Relaxed structures: P-3m1 HfS2(0001) on P-3m1 Ge2As2Te5(0001)

4 cells of HfS2(0001) on 3 of Ge2As2Te5(0001), with [2-1-10] along [1-100]; the film is strained by −1.9% and −1.9% in the plane and +1.3% along its normal. The learned potential PET-MAD placed the film on the substrate, for up to three pairs of terminations. DFT then relaxed up to 6 Å on each side of the interface, with the rest of the substrate held and the rest of the film rigid, and the same atoms of each slab alone.

The interface (12 As, 12 Ge, 16 Hf, 32 S and 30 Te atoms), relaxed in r2SCAN+rVV10:
102
Lattice="0 7.1205 0 -6.1665 -3.5602 0 0 0 69.12" pbc="T T F"
Te -4.11 -2.373 7.199
Te -6.165 1.187 7.199
Te -2.054 1.187 7.199
As -6.166 -3.559 8.764
As -4.11 0.002 8.764
As -2.055 3.562 8.764
Te -6.162 -1.186 10.59
Te -4.107 2.375 10.59
Te -2.051 5.935 10.59
Ge -4.111 -2.374 12.288
Ge -2.056 1.187 12.288
Ge 0 4.747 12.288
Te -4.111 0 14.062
Te 0 0 14.062
Te -2.056 3.56 14.062
Ge -2.056 -1.187 15.835
Ge -4.111 2.373 15.835
Ge 0 2.373 15.835
Te -4.111 -2.374 17.536
Te -2.056 1.187 17.536
Te 0 4.747 17.536
As -4.111 0 19.402
As 0 0 19.402
As -2.056 3.56 19.402
Te -2.056 -1.187 20.936
Te -4.111 2.373 20.936
Te 0 2.373 20.936
Te -4.111 -2.374 24.072
Te -2.056 1.187 24.072
Te 0 4.747 24.072
As -4.111 0 25.606
As 0 0 25.606
As -2.056 3.56 25.606
Te -2.056 -1.187 27.472
Te -4.111 2.373 27.472
Te 0 2.373 27.472
Ge -4.111 -2.374 29.173
Ge -2.056 1.187 29.173
Ge 0 4.747 29.173
Te -4.111 0 30.947
Te 0 0 30.947
Te -2.056 3.56 30.947
Ge -2.056 -1.187 32.72
Ge -4.111 2.373 32.72
Ge 0 2.373 32.72
Te -2.044 1.193 34.415
Te -4.114 4.734 34.416
Te -0.012 4.756 34.416
As -4.11 0.001 36.286
As -2.054 3.56 36.277
As -0.001 7.118 36.276
Te -6.138 -1.166 37.807
Te -2.086 -1.174 37.811
Te -4.108 2.342 37.808
S -4.042 -0.001 41.163
S -0.966 1.776 41.181
S -4.04 3.569 41.18
S -0.952 5.335 41.178
Hf -5.066 1.78 42.65
Hf -5.069 -1.778 42.652
Hf -1.986 -0.002 42.65
Hf -1.985 3.561 42.653
S -6.093 0.003 44.117
S -3.014 1.779 44.116
S -6.096 3.561 44.113
S -3.014 5.344 44.117
S -4.038 0.004 47.108
S -0.955 1.785 47.108
S -4.038 3.565 47.108
S -0.955 5.345 47.108
Hf -5.066 -1.775 48.576
Hf -1.982 0.005 48.576
Hf -5.066 1.785 48.576
Hf -1.982 3.566 48.576
S -6.096 0.006 50.045
S -3.013 1.786 50.045
S -6.096 3.566 50.045
S -3.013 5.346 50.045
S -4.038 0.004 53.071
S -0.955 1.785 53.071
S -4.038 3.565 53.071
S -0.955 5.345 53.071
Hf -5.066 -1.775 54.539
Hf -1.982 0.005 54.539
Hf -5.066 1.785 54.539
Hf -1.982 3.566 54.539
S -6.096 0.006 56.008
S -3.013 1.786 56.008
S -6.096 3.566 56.008
S -3.013 5.346 56.008
S -4.038 0.011 59.017
S -0.955 1.791 59.017
S -4.038 3.571 59.017
S -0.955 5.351 59.017
Hf -5.068 -1.774 60.483
Hf -1.985 0.006 60.483
Hf -5.068 1.786 60.483
Hf -1.985 3.566 60.483
S -6.095 0.012 61.952
S -3.011 1.792 61.952
S -6.095 3.572 61.952
S -3.011 5.352 61.952

The strained slab of P-3m1 HfS2(0001) alone (16 Hf and 32 S atoms), relaxed in r2SCAN+rVV10:
48
Lattice="0 7.1205 0 -6.1665 -3.5602 0 0 0 34.56" pbc="T T F"
S -4.041 -0.001 6.89
S -0.958 1.78 6.89
S -4.04 3.558 6.89
S -0.957 5.338 6.89
Hf -5.065 -1.785 8.359
Hf -1.981 -0.006 8.359
Hf -5.064 1.776 8.36
Hf -1.98 3.555 8.36
S -6.097 0 9.825
S -3.013 1.78 9.825
S -6.096 3.56 9.826
S -3.013 5.34 9.826
S -4.038 0.002 12.826
S -0.955 1.782 12.826
S -4.038 3.562 12.826
S -0.955 5.342 12.826
Hf -5.066 -1.777 14.294
Hf -1.983 0.003 14.294
Hf -5.066 1.783 14.294
Hf -1.983 3.563 14.294
S -6.096 0.003 15.763
S -3.013 1.784 15.763
S -6.096 3.564 15.763
S -3.013 5.344 15.763
S -4.038 0.002 18.789
S -0.955 1.782 18.789
S -4.038 3.562 18.789
S -0.955 5.342 18.789
Hf -5.066 -1.777 20.257
Hf -1.983 0.003 20.257
Hf -5.066 1.783 20.257
Hf -1.983 3.563 20.257
S -6.096 0.003 21.725
S -3.013 1.784 21.725
S -6.096 3.564 21.725
S -3.013 5.344 21.725
S -4.039 0.008 24.735
S -0.955 1.789 24.735
S -4.039 3.569 24.735
S -0.955 5.349 24.735
Hf -5.068 -1.777 26.201
Hf -1.985 0.003 26.201
Hf -5.068 1.783 26.201
Hf -1.985 3.563 26.201
S -6.095 0.009 27.67
S -3.011 1.789 27.67
S -6.095 3.569 27.67
S -3.011 5.35 27.67
